Relaxed structures from a DFT study of SiMe3F adsorbed on bare cubic TaN(100), distorted

They can include metastable forms and reference structures, such as a clean host or a free molecule. Learned potentials proposed many of the starting structures, and made any amorphous part.

A slab (C3FH9N48SiTa48), relaxed in r2SCAN+rVV10 with the first 32 atoms held:
110
Lattice="12.4087 0 0 0 12.4087 0 0 0 26" pbc="T T F"
N 0 0 5
N 3.102 0 5
N 6.204 0 5
N 9.306 0 5
Ta 1.551 1.551 5
Ta 4.653 1.551 5
Ta 7.755 1.551 5
Ta 10.858 1.551 5
N 0 3.102 5
N 3.102 3.102 5
N 6.204 3.102 5
N 9.306 3.102 5
Ta 1.551 4.653 5
Ta 4.653 4.653 5
Ta 7.755 4.653 5
Ta 10.858 4.653 5
N 0 6.204 5
N 3.102 6.204 5
N 6.204 6.204 5
N 9.306 6.204 5
Ta 1.551 7.755 5
Ta 4.653 7.755 5
Ta 7.755 7.755 5
Ta 10.858 7.755 5
N 0 9.306 5
N 3.102 9.306 5
N 6.204 9.306 5
N 9.306 9.306 5
Ta 1.551 10.858 5
Ta 4.653 10.858 5
Ta 7.755 10.858 5
Ta 10.858 10.858 5
N 4.6 1.367 7.103
N 10.842 1.377 7.143
N 1.606 1.739 7.103
N 7.766 1.717 7.148
Ta 9.447 3.103 7.114
N 1.594 4.464 7.093
N 7.759 4.48 7.141
N 10.85 4.822 7.144
N 4.635 4.852 7.086
Ta 9.164 6.2 7.117
N 4.615 7.559 7.096
N 10.845 7.584 7.146
N 1.605 7.934 7.104
N 7.772 7.93 7.13
Ta 9.45 9.31 7.114
N 1.6 10.667 7.103
N 7.76 10.682 7.147
N 4.605 11.043 7.102
N 10.854 11.028 7.146
Ta 9.162 12.4 7.113
Ta 0.147 0 7.19
Ta 3.323 3.116 7.164
Ta 6.053 3.103 7.206
Ta 12.321 3.097 7.224
Ta 0.151 6.204 7.193
Ta 2.894 6.197 7.169
Ta 6.303 6.202 7.242
Ta 3.319 9.3 7.159
Ta 6.058 9.303 7.198
Ta 12.325 9.304 7.229
Ta 2.883 12.406 7.16
Ta 6.289 12.406 7.231
Ta 7.629 1.427 9.245
Ta 4.776 1.46 9.223
Ta 1.427 1.633 9.222
Ta 10.985 1.667 9.242
Ta 10.985 4.532 9.243
Ta 1.421 4.568 9.212
Ta 4.75 4.7 9.247
Ta 7.634 4.767 9.244
Ta 7.649 7.647 9.232
Ta 4.775 7.696 9.211
Ta 1.423 7.851 9.222
Ta 10.987 7.875 9.244
Ta 10.986 10.742 9.245
Ta 1.433 10.778 9.223
Ta 4.774 10.932 9.223
Ta 7.63 10.97 9.245
N 9.319 3.098 9.347
N 9.299 12.405 9.348
N 3.125 3.087 9.357
N 3.064 6.208 9.355
N 9.302 6.201 9.351
N 3.139 9.307 9.374
N 9.318 9.31 9.351
N 3.067 12.407 9.361
N 6.252 3.089 9.537
N 12.376 6.208 9.538
N 12.377 12.407 9.544
N 6.242 9.306 9.554
N 0.018 3.096 9.937
N 6.201 6.227 9.861
N 0.022 9.31 9.936
N 6.181 12.403 9.929
F 4.518 4.583 11.509
H 1.507 5.637 11.821
H 3.674 7.636 11.899
H 1.762 3.952 12.332
C 1.957 4.997 12.589
H 5.275 7.271 12.579
C 4.201 7.127 12.715
Si 3.769 5.327 12.785
H 1.419 5.206 13.519
H 3.907 7.625 13.644
H 4.291 3.4 14.224
C 4.498 4.472 14.254
H 5.581 4.605 14.285
H 4.083 4.868 15.184

A slab (C3FH9N48SiTa48), relaxed in r2SCAN+rVV10 with the first 32 atoms held:
110
Lattice="12.4087 0 0 0 12.4087 0 0 0 26" pbc="T T F"
N 0 0 5
N 3.102 0 5
N 6.204 0 5
N 9.306 0 5
Ta 1.551 1.551 5
Ta 4.653 1.551 5
Ta 7.755 1.551 5
Ta 10.858 1.551 5
N 0 3.102 5
N 3.102 3.102 5
N 6.204 3.102 5
N 9.306 3.102 5
Ta 1.551 4.653 5
Ta 4.653 4.653 5
Ta 7.755 4.653 5
Ta 10.858 4.653 5
N 0 6.204 5
N 3.102 6.204 5
N 6.204 6.204 5
N 9.306 6.204 5
Ta 1.551 7.755 5
Ta 4.653 7.755 5
Ta 7.755 7.755 5
Ta 10.858 7.755 5
N 0 9.306 5
N 3.102 9.306 5
N 6.204 9.306 5
N 9.306 9.306 5
Ta 1.551 10.858 5
Ta 4.653 10.858 5
Ta 7.755 10.858 5
Ta 10.858 10.858 5
Ta 9.162 0.004 7.112
N 4.601 1.366 7.103
N 10.85 1.379 7.145
N 1.601 1.741 7.104
N 7.765 1.727 7.144
Ta 9.454 3.101 7.114
N 1.604 4.471 7.106
N 7.774 4.481 7.131
N 4.614 4.847 7.102
N 10.845 4.827 7.145
Ta 9.164 6.213 7.117
N 4.633 7.556 7.087
N 10.852 7.586 7.146
N 1.592 7.942 7.097
N 7.75 7.928 7.14
Ta 9.441 9.301 7.116
N 1.601 10.668 7.1
N 7.763 10.69 7.146
N 4.598 11.043 7.098
N 10.841 11.026 7.144
Ta 0.146 0 7.191
Ta 2.881 0 7.161
Ta 6.289 0.004 7.225
Ta 3.321 3.109 7.159
Ta 6.058 3.105 7.195
Ta 12.326 3.104 7.228
Ta 0.15 6.203 7.191
Ta 2.893 6.21 7.163
Ta 6.298 6.204 7.245
Ta 3.319 9.292 7.162
Ta 6.05 9.307 7.214
Ta 12.319 9.307 7.231
Ta 7.628 1.438 9.243
Ta 4.777 1.471 9.224
Ta 1.43 1.633 9.223
Ta 10.985 1.669 9.244
Ta 10.988 4.536 9.243
Ta 1.427 4.57 9.224
Ta 4.772 4.72 9.222
Ta 7.646 4.759 9.233
Ta 7.637 7.638 9.239
Ta 4.746 7.709 9.248
Ta 1.423 7.833 9.218
Ta 10.982 7.871 9.244
Ta 10.98 10.742 9.242
Ta 1.424 10.78 9.22
Ta 4.771 10.951 9.214
Ta 7.626 10.987 9.246
N 9.297 0.002 9.347
N 3.065 0.004 9.362
N 3.137 3.099 9.364
N 9.319 3.1 9.35
N 3.063 6.197 9.35
N 9.301 6.206 9.354
N 3.124 9.324 9.355
N 9.315 9.307 9.351
N 12.374 0.001 9.544
N 6.239 3.103 9.549
N 12.378 6.203 9.544
N 6.252 9.32 9.546
N 6.188 0.007 9.945
N 0.022 3.101 9.933
N 6.198 6.182 9.864
N 0.023 9.307 9.92
F 4.491 7.809 11.5
H 5.159 10.929 11.98
H 7.31 8.902 12.24
H 3.451 10.455 12.182
C 4.451 10.388 12.62
Si 4.949 8.621 12.87
H 7.034 7.318 12.983
C 6.774 8.377 13.037
H 4.429 10.923 13.573
H 2.895 7.891 14.013
H 7.132 8.766 13.994
H 4.201 6.724 14.249
C 3.967 7.789 14.199
H 4.181 8.226 15.176

A slab (C3FH9N48SiTa48), relaxed in r2SCAN+rVV10 with the first 32 atoms held:
110
Lattice="12.4087 0 0 0 12.4087 0 0 0 26" pbc="T T F"
N 0 0 5
N 3.102 0 5
N 6.204 0 5
N 9.306 0 5
Ta 1.551 1.551 5
Ta 4.653 1.551 5
Ta 7.755 1.551 5
Ta 10.858 1.551 5
N 0 3.102 5
N 3.102 3.102 5
N 6.204 3.102 5
N 9.306 3.102 5
Ta 1.551 4.653 5
Ta 4.653 4.653 5
Ta 7.755 4.653 5
Ta 10.858 4.653 5
N 0 6.204 5
N 3.102 6.204 5
N 6.204 6.204 5
N 9.306 6.204 5
Ta 1.551 7.755 5
Ta 4.653 7.755 5
Ta 7.755 7.755 5
Ta 10.858 7.755 5
N 0 9.306 5
N 3.102 9.306 5
N 6.204 9.306 5
N 9.306 9.306 5
Ta 1.551 10.858 5
Ta 4.653 10.858 5
Ta 7.755 10.858 5
Ta 10.858 10.858 5
Ta 9.149 0 7.11
N 4.601 1.377 7.108
N 10.848 1.369 7.116
N 7.756 1.724 7.135
N 1.549 1.756 7.106
Ta 9.447 3.097 7.129
N 1.552 4.45 7.105
N 7.765 4.485 7.138
N 4.6 4.833 7.107
N 10.835 4.836 7.123
Ta 9.147 6.216 7.111
N 4.598 7.568 7.106
N 10.846 7.583 7.147
N 1.604 7.939 7.103
N 7.755 7.935 7.146
Ta 9.452 9.301 7.119
N 1.604 10.674 7.1
N 7.766 10.684 7.149
N 10.841 11.026 7.141
N 4.592 11.052 7.106
Ta 2.887 0.021 7.155
Ta 3.293 3.104 7.157
Ta 6.05 3.106 7.189
Ta 0.137 6.209 7.21
Ta 2.889 6.188 7.152
Ta 6.282 6.208 7.226
Ta 3.32 9.309 7.157
Ta 6.057 9.312 7.192
Ta 12.324 9.305 7.227
Ta 0.138 12.407 7.213
Ta 6.279 12.406 7.222
Ta 12.267 3.098 7.261
Ta 7.609 1.428 9.232
Ta 1.465 1.531 9.207
Ta 4.768 1.467 9.224
Ta 10.94 1.643 9.246
Ta 10.954 4.566 9.209
Ta 1.473 4.681 9.204
Ta 4.766 4.735 9.222
Ta 7.61 4.778 9.24
Ta 7.619 7.645 9.245
Ta 4.76 7.671 9.226
Ta 1.428 7.82 9.224
Ta 10.977 7.865 9.245
Ta 10.979 10.739 9.241
Ta 1.431 10.785 9.221
Ta 4.76 10.947 9.226
Ta 7.613 10.971 9.248
N 3.132 3.103 9.342
N 9.287 3.111 9.345
N 9.308 9.306 9.35
N 9.284 12.407 9.339
N 3.062 6.221 9.407
N 9.288 6.206 9.351
N 3.128 9.306 9.352
N 3.061 12.395 9.405
N 6.223 3.104 9.539
N 6.223 9.308 9.546
N 12.365 6.211 9.593
N 12.37 12.391 9.562
N 0.095 3.115 9.679
N 6.177 6.208 9.936
N 0.024 9.305 9.911
N 6.177 12.406 9.948
F 10.754 1.617 11.513
H 9.971 4.722 11.688
H 7.831 2.701 12.016
H 11.664 4.368 12.149
C 10.618 4.274 12.455
H 8.122 1.129 12.781
C 8.348 2.198 12.84
Si 10.17 2.504 12.786
H 10.487 4.886 13.352
H 7.919 2.576 13.772
H 12.154 1.952 14.133
C 11.077 1.807 14.239
H 10.888 0.736 14.339
H 10.762 2.291 15.166

A slab (C3FH9N48SiTa48), relaxed in r2SCAN+rVV10 with the first 32 atoms held:
110
Lattice="12.4087 0 0 0 12.4087 0 0 0 26" pbc="T T F"
N 0 0 5
N 3.102 0 5
N 6.204 0 5
N 9.306 0 5
Ta 1.551 1.551 5
Ta 4.653 1.551 5
Ta 7.755 1.551 5
Ta 10.858 1.551 5
N 0 3.102 5
N 3.102 3.102 5
N 6.204 3.102 5
N 9.306 3.102 5
Ta 1.551 4.653 5
Ta 4.653 4.653 5
Ta 7.755 4.653 5
Ta 10.858 4.653 5
N 0 6.204 5
N 3.102 6.204 5
N 6.204 6.204 5
N 9.306 6.204 5
Ta 1.551 7.755 5
Ta 4.653 7.755 5
Ta 7.755 7.755 5
Ta 10.858 7.755 5
N 0 9.306 5
N 3.102 9.306 5
N 6.204 9.306 5
N 9.306 9.306 5
Ta 1.551 10.858 5
Ta 4.653 10.858 5
Ta 7.755 10.858 5
Ta 10.858 10.858 5
Ta 2.942 0.012 7.111
N 4.641 1.378 7.147
N 10.801 1.363 7.106
N 1.551 1.73 7.147
N 7.809 1.734 7.103
Ta 3.248 3.096 7.119
N 1.561 4.48 7.149
N 7.808 4.47 7.1
N 4.636 4.821 7.141
N 10.796 4.847 7.106
Ta 2.944 6.204 7.11
N 4.643 7.574 7.116
N 10.805 7.582 7.108
N 1.551 7.929 7.135
N 7.753 7.961 7.106
Ta 3.242 9.301 7.13
N 1.56 10.69 7.139
N 7.757 10.654 7.105
N 4.631 11.04 7.123
N 10.804 11.037 7.107
Ta 0.077 0.003 7.226
Ta 6.341 0.004 7.209
Ta 6.119 3.1 7.227
Ta 9.524 3.105 7.157
Ta 12.262 3.107 7.192
Ta 0.074 6.201 7.222
Ta 6.342 6.202 7.213
Ta 9.09 6.225 7.155
Ta 9.498 9.309 7.157
Ta 12.254 9.311 7.189
Ta 9.093 12.392 7.152
Ta 6.063 9.302 7.261
Ta 1.414 1.44 9.245
Ta 10.964 1.467 9.226
Ta 7.632 1.616 9.224
Ta 4.773 1.661 9.245
Ta 4.774 4.534 9.241
Ta 7.635 4.58 9.221
Ta 10.965 4.742 9.226
Ta 1.409 4.767 9.248
Ta 1.404 7.632 9.232
Ta 7.669 7.736 9.207
Ta 10.972 7.671 9.223
Ta 4.735 7.847 9.246
Ta 4.75 10.77 9.209
Ta 7.677 10.884 9.204
Ta 10.97 10.94 9.222
Ta 1.405 10.982 9.24
N 3.104 3.101 9.35
N 3.079 6.203 9.339
N 3.082 9.315 9.345
N 9.336 9.307 9.342
N 3.083 0.001 9.351
N 9.266 0.017 9.407
N 9.333 3.101 9.352
N 9.265 6.19 9.404
N 0.019 3.103 9.545
N 0.018 9.308 9.539
N 6.16 0.007 9.593
N 6.165 6.187 9.562
N 6.298 9.319 9.681
N 12.381 0.003 9.937
N 6.229 3.1 9.912
N 12.381 6.202 9.948
F 4.542 7.82 11.512
H 3.747 10.929 11.684
H 1.618 8.896 12.011
H 5.445 10.576 12.131
C 4.401 10.481 12.445
H 1.91 7.335 12.798
C 2.136 8.404 12.841
Si 3.957 8.712 12.782
H 4.279 11.094 13.343
H 1.709 8.797 13.769
H 5.946 8.153 14.118
C 4.868 8.022 14.236
H 4.668 6.955 14.352
H 4.568 8.522 15.159

A slab (C3FH9N48SiTa48), relaxed in r2SCAN+rVV10 with the first 32 atoms held:
110
Lattice="12.4087 0 0 0 12.4087 0 0 0 26" pbc="T T F"
N 0 0 5
N 3.102 0 5
N 6.204 0 5
N 9.306 0 5
Ta 1.551 1.551 5
Ta 4.653 1.551 5
Ta 7.755 1.551 5
Ta 10.858 1.551 5
N 0 3.102 5
N 3.102 3.102 5
N 6.204 3.102 5
N 9.306 3.102 5
Ta 1.551 4.653 5
Ta 4.653 4.653 5
Ta 7.755 4.653 5
Ta 10.858 4.653 5
N 0 6.204 5
N 3.102 6.204 5
N 6.204 6.204 5
N 9.306 6.204 5
Ta 1.551 7.755 5
Ta 4.653 7.755 5
Ta 7.755 7.755 5
Ta 10.858 7.755 5
N 0 9.306 5
N 3.102 9.306 5
N 6.204 9.306 5
N 9.306 9.306 5
Ta 1.551 10.858 5
Ta 4.653 10.858 5
Ta 7.755 10.858 5
Ta 10.858 10.858 5
Ta 9.17 0.022 7.112
N 4.62 1.351 7.109
N 10.866 1.378 7.142
N 1.583 1.718 7.098
Ta 3.308 3.064 7.142
Ta 9.447 3.086 7.114
N 1.602 4.452 7.1
N 4.587 4.824 7.098
N 10.846 4.815 7.147
Ta 9.159 6.21 7.113
N 4.582 7.584 7.123
N 10.861 7.57 7.134
N 1.596 7.946 7.105
Ta 9.444 9.282 7.106
N 1.582 10.667 7.093
N 7.774 10.695 7.129
N 10.837 11.019 7.148
N 4.628 11.051 7.094
Ta 6.305 0.009 7.238
N 7.758 1.733 7.158
Ta 6.053 3.103 7.201
Ta 12.318 3.101 7.236
N 7.758 4.496 7.152
Ta 0.15 6.195 7.195
Ta 2.878 6.2 7.164
N 7.754 7.902 7.168
Ta 3.311 9.333 7.155
Ta 6.053 9.29 7.188
Ta 12.315 9.304 7.231
Ta 0.149 12.398 7.207
Ta 2.9 12.396 7.164
Ta 6.283 6.224 7.253
Ta 4.766 1.474 9.223
Ta 1.429 1.614 9.219
Ta 10.974 1.664 9.237
Ta 10.98 4.542 9.241
Ta 1.424 4.576 9.22
Ta 4.753 4.715 9.219
Ta 7.626 4.773 9.247
Ta 4.812 7.629 9.242
Ta 1.436 7.827 9.219
Ta 10.984 7.867 9.229
Ta 10.986 10.747 9.241
Ta 1.44 10.797 9.213
Ta 4.757 10.941 9.208
Ta 7.63 10.978 9.228
Ta 7.625 1.441 9.252
N 3.129 3.111 9.338
N 9.307 3.114 9.344
N 9.323 6.189 9.315
N 3.145 9.285 9.34
N 9.318 9.31 9.305
N 3.062 0.005 9.391
N 9.299 0.001 9.354
N 3.064 6.203 9.367
Ta 7.662 7.649 9.441
N 6.216 9.323 9.479
N 6.24 3.09 9.556
N 12.375 6.202 9.551
N 12.371 12.406 9.561
N 0.026 3.095 9.905
N 0.035 9.311 9.891
N 6.173 12.404 9.899
N 6.13 6.086 10.269
F 7.927 7.834 11.349
H 3.535 4.912 11.809
H 4.781 3.642 11.909
Si 5.849 5.942 12.017
H 4.245 7.844 12.064
C 4.499 4.642 12.254
H 5.877 8.374 12.529
H 7.645 4.336 12.551
C 5.151 7.567 12.624
H 8.196 6.003 12.822
C 7.352 5.323 12.929
H 4.317 4.549 13.331
H 4.841 7.494 13.671
H 7.133 5.2 13.994

A slab (C3FH9N48SiTa48), relaxed in rev-vdW-DF2 with the first 32 atoms held:
110
Lattice="12.4534 0 0 0 12.4534 0 0 0 26.0936" pbc="T T F"
N 0 0 5.018
N 3.113 0 5.018
N 6.226 0 5.018
N 9.339 0 5.018
Ta 1.557 1.557 5.018
Ta 4.67 1.557 5.018
Ta 7.783 1.557 5.018
Ta 10.897 1.557 5.018
N 0 3.113 5.018
N 3.113 3.113 5.018
N 6.226 3.113 5.018
N 9.339 3.113 5.018
Ta 1.557 4.67 5.018
Ta 4.67 4.67 5.018
Ta 7.783 4.67 5.018
Ta 10.897 4.67 5.018
N 0 6.226 5.018
N 3.113 6.226 5.018
N 6.226 6.226 5.018
N 9.339 6.226 5.018
Ta 1.557 7.783 5.018
Ta 4.67 7.783 5.018
Ta 7.783 7.783 5.018
Ta 10.897 7.783 5.018
N 0 9.339 5.018
N 3.113 9.339 5.018
N 6.226 9.339 5.018
N 9.339 9.339 5.018
Ta 1.557 10.897 5.018
Ta 4.67 10.897 5.018
Ta 7.783 10.897 5.018
Ta 10.897 10.897 5.018
N 1.587 1.737 7.148
N 1.58 4.489 7.138
N 4.662 4.858 7.124
N 4.649 7.598 7.142
N 1.582 10.715 7.147
Ta 0.13 0 7.233
N 4.638 1.378 7.15
N 10.883 1.387 7.166
N 7.791 1.722 7.168
Ta 3.299 3.122 7.184
Ta 6.088 3.115 7.247
Ta 9.48 3.113 7.161
N 7.787 4.501 7.16
N 10.887 4.836 7.166
Ta 0.132 6.227 7.232
Ta 2.931 6.221 7.185
Ta 9.198 6.225 7.164
N 10.886 7.613 7.166
N 1.587 7.956 7.15
N 7.794 7.953 7.155
Ta 3.294 9.339 7.177
Ta 6.097 9.34 7.241
Ta 9.481 9.339 7.163
N 7.789 10.727 7.167
N 4.641 11.078 7.15
N 10.891 11.062 7.166
Ta 9.197 12.448 7.159
Ta 2.923 12.452 7.179
Ta 6.325 -0.001 7.261
Ta 12.352 3.109 7.254
Ta 6.338 6.225 7.268
Ta 12.357 9.336 7.258
Ta 4.761 1.524 9.266
Ta 7.689 1.467 9.276
Ta 1.465 1.588 9.266
Ta 10.996 1.641 9.277
Ta 1.455 4.633 9.251
Ta 10.994 4.583 9.276
Ta 4.737 4.665 9.283
Ta 7.697 4.752 9.272
Ta 7.706 7.714 9.269
Ta 1.459 7.826 9.268
Ta 4.758 7.795 9.253
Ta 10.993 7.87 9.277
Ta 10.995 10.812 9.279
Ta 1.471 10.863 9.265
Ta 4.756 10.907 9.268
Ta 7.69 10.971 9.277
N 3.132 3.098 9.426
N 9.34 3.11 9.412
N 3.078 6.23 9.414
N 9.347 6.226 9.415
N 3.144 9.341 9.447
N 9.339 9.345 9.421
N 3.081 12.452 9.421
N 9.344 12.45 9.41
N 6.273 3.101 9.595
N 12.428 6.229 9.606
N 6.263 9.341 9.635
N 12.427 12.451 9.607
N 6.194 6.243 9.718
N 0.03 3.111 9.816
N 0.03 9.343 9.816
N 6.189 12.446 9.785
F 4.601 4.582 11.573
H 3.797 7.586 12.121
H 1.635 5.498 12.156
H 5.441 7.249 12.737
H 1.941 3.841 12.752
C 2.145 4.907 12.936
C 4.369 7.077 12.916
Si 3.971 5.26 12.971
H 1.682 5.177 13.9
H 4.1 7.557 13.871
H 5.958 4.514 14.243
H 4.681 3.273 14.269
C 4.873 4.355 14.322
H 4.549 4.709 15.313

A slab (C3FH9N48SiTa48), relaxed in vdW-DF2 with the first 32 atoms held:
110
Lattice="12.7711 0 0 0 12.7711 0 0 0 26.7592" pbc="T T F"
N 0 0 5.146
N 3.193 0 5.146
N 6.385 0 5.146
N 9.578 0 5.146
Ta 1.596 1.596 5.146
Ta 4.789 1.596 5.146
Ta 7.981 1.596 5.146
Ta 11.175 1.596 5.146
N 0 3.193 5.146
N 3.193 3.193 5.146
N 6.385 3.193 5.146
N 9.578 3.193 5.146
Ta 1.596 4.789 5.146
Ta 4.789 4.789 5.146
Ta 7.981 4.789 5.146
Ta 11.175 4.789 5.146
N 0 6.385 5.146
N 3.193 6.385 5.146
N 6.385 6.385 5.146
N 9.578 6.385 5.146
Ta 1.596 7.981 5.146
Ta 4.789 7.981 5.146
Ta 7.981 7.981 5.146
Ta 11.175 7.981 5.146
N 0 9.578 5.146
N 3.193 9.578 5.146
N 6.385 9.578 5.146
N 9.578 9.578 5.146
Ta 1.596 11.175 5.146
Ta 4.789 11.175 5.146
Ta 7.981 11.175 5.146
Ta 11.175 11.175 5.146
N 4.728 1.399 7.328
N 1.66 1.807 7.323
Ta 9.653 3.311 7.33
N 1.646 4.624 7.322
N 4.751 4.973 7.313
Ta 9.496 6.265 7.331
N 4.723 7.777 7.323
N 8.044 8.097 7.342
N 1.657 8.186 7.326
Ta 9.652 9.719 7.332
N 1.647 11.007 7.329
N 4.74 11.345 7.329
Ta 9.512 12.635 7.335
Ta 0.187 0.032 7.406
Ta 2.953 0.015 7.378
N 11.126 1.492 7.355
N 8.034 1.688 7.359
Ta 3.437 3.188 7.377
Ta 6.203 3.167 7.421
N 7.898 4.624 7.387
N 11.252 4.954 7.386
Ta 0.178 6.417 7.406
Ta 2.95 6.401 7.382
N 11.117 7.889 7.354
Ta 6.202 9.546 7.404
Ta 3.432 9.569 7.377
N 7.885 11.018 7.377
N 11.278 11.336 7.385
Ta 12.72 3.21 7.508
Ta 6.437 6.369 7.501
Ta 12.724 9.595 7.513
Ta 6.434 12.756 7.515
Ta 7.846 1.43 9.55
Ta 1.447 1.73 9.546
Ta 11.319 1.753 9.543
Ta 1.433 4.695 9.548
Ta 4.95 7.832 9.544
Ta 7.841 7.822 9.534
Ta 11.316 8.148 9.543
Ta 4.946 1.445 9.551
N 3.191 3.199 9.574
N 9.611 3.188 9.598
Ta 11.308 4.654 9.572
Ta 4.902 4.851 9.56
Ta 7.818 4.928 9.578
N 3.177 6.389 9.588
N 9.536 6.375 9.601
Ta 1.442 8.117 9.551
N 3.201 9.584 9.589
N 9.608 9.587 9.603
Ta 11.318 11.048 9.575
Ta 1.454 11.08 9.552
Ta 4.934 11.259 9.55
Ta 7.845 11.301 9.569
N 3.184 12.768 9.593
N 9.558 12.765 9.606
N 12.74 0.021 9.796
N 6.438 3.154 9.79
N 12.726 6.41 9.791
N 6.419 9.554 9.789
N 0.015 3.206 10.296
N 6.396 6.403 10.317
N 0.017 9.595 10.297
N 6.373 12.748 10.297
F 4.57 4.612 11.858
H 4.739 7.557 12.963
H 3.072 6.965 13.057
H 7.11 5.626 13.318
Si 4.69 5.121 13.469
C 4.066 6.888 13.506
H 6.85 3.925 13.736
C 6.499 4.945 13.915
H 2.542 3.992 13.999
H 3.907 2.896 14.249
C 3.566 3.926 14.375
H 3.998 7.246 14.538
H 6.661 5.176 14.972
H 3.546 4.145 15.446

A slab (C3FH9N48SiTa48), relaxed in rev-vdW-DF2 with the first 32 atoms held:
110
Lattice="12.4534 0 0 0 12.4534 0 0 0 26.0936" pbc="T T F"
N 0 0 5.018
N 3.113 0 5.018
N 6.226 0 5.018
N 9.339 0 5.018
Ta 1.557 1.557 5.018
Ta 4.67 1.557 5.018
Ta 7.783 1.557 5.018
Ta 10.897 1.557 5.018
N 0 3.113 5.018
N 3.113 3.113 5.018
N 6.226 3.113 5.018
N 9.339 3.113 5.018
Ta 1.557 4.67 5.018
Ta 4.67 4.67 5.018
Ta 7.783 4.67 5.018
Ta 10.897 4.67 5.018
N 0 6.226 5.018
N 3.113 6.226 5.018
N 6.226 6.226 5.018
N 9.339 6.226 5.018
Ta 1.557 7.783 5.018
Ta 4.67 7.783 5.018
Ta 7.783 7.783 5.018
Ta 10.897 7.783 5.018
N 0 9.339 5.018
N 3.113 9.339 5.018
N 6.226 9.339 5.018
N 9.339 9.339 5.018
Ta 1.557 10.897 5.018
Ta 4.67 10.897 5.018
Ta 7.783 10.897 5.018
Ta 10.897 10.897 5.018
N 10.884 1.388 7.148
N 4.615 4.816 7.132
N 10.887 7.602 7.143
N 4.681 11.071 7.138
Ta 9.193 0.007 7.168
N 4.672 1.373 7.15
N 1.566 1.712 7.163
N 7.799 1.739 7.173
Ta 3.28 3.069 7.161
Ta 6.1 3.116 7.236
Ta 9.498 3.111 7.165
Ta 12.34 3.107 7.249
N 1.584 4.478 7.153
N 7.79 4.511 7.185
N 10.887 4.841 7.155
Ta 2.942 6.223 7.19
Ta 9.173 6.23 7.158
N 4.613 7.633 7.158
N 7.795 7.934 7.191
N 1.582 7.97 7.157
Ta 6.107 9.315 7.221
Ta 9.497 9.332 7.156
Ta 12.337 9.343 7.248
Ta 3.284 9.371 7.171
N 1.562 10.724 7.159
N 7.8 10.722 7.152
N 10.876 11.061 7.157
Ta 2.969 12.443 7.184
Ta 6.346 0.004 7.265
Ta 0.122 6.223 7.256
Ta 6.302 6.242 7.26
Ta 0.11 12.447 7.259
Ta 10.982 7.819 9.245
Ta 1.462 1.496 9.28
Ta 4.753 1.517 9.263
Ta 7.69 1.477 9.283
Ta 10.982 1.568 9.259
Ta 10.98 4.635 9.258
Ta 1.471 4.72 9.268
Ta 4.747 4.726 9.261
Ta 7.654 4.772 9.293
Ta 1.478 7.734 9.269
Ta 4.795 7.666 9.285
N 9.352 9.342 9.343
Ta 4.735 10.944 9.252
Ta 10.994 10.895 9.266
Ta 1.468 10.961 9.276
Ta 7.688 10.99 9.265
N 3.136 3.12 9.361
N 9.344 3.127 9.387
N 9.354 6.208 9.389
N 3.154 9.319 9.359
N 3.092 0.007 9.495
N 9.341 -0.001 9.452
N 3.087 6.226 9.49
Ta 7.694 7.701 9.469
N 6.222 9.355 9.524
N 6.25 3.105 9.595
N 0.041 3.11 9.663
N 12.408 6.227 9.701
N 0.045 9.345 9.655
N 6.196 -0.001 9.799
N 12.42 0.001 9.775
N 6.134 6.119 10.304
F 7.969 7.879 11.389
H 4.81 3.625 11.965
H 3.576 4.928 11.979
Si 5.925 5.922 12.077
H 7.751 4.26 12.425
C 4.567 4.627 12.357
H 4.344 7.832 12.369
H 8.336 5.924 12.734
H 6.024 8.335 12.725
C 5.297 7.52 12.835
C 7.488 5.24 12.862
H 4.457 4.507 13.45
H 7.33 5.073 13.94
H 5.088 7.374 13.907
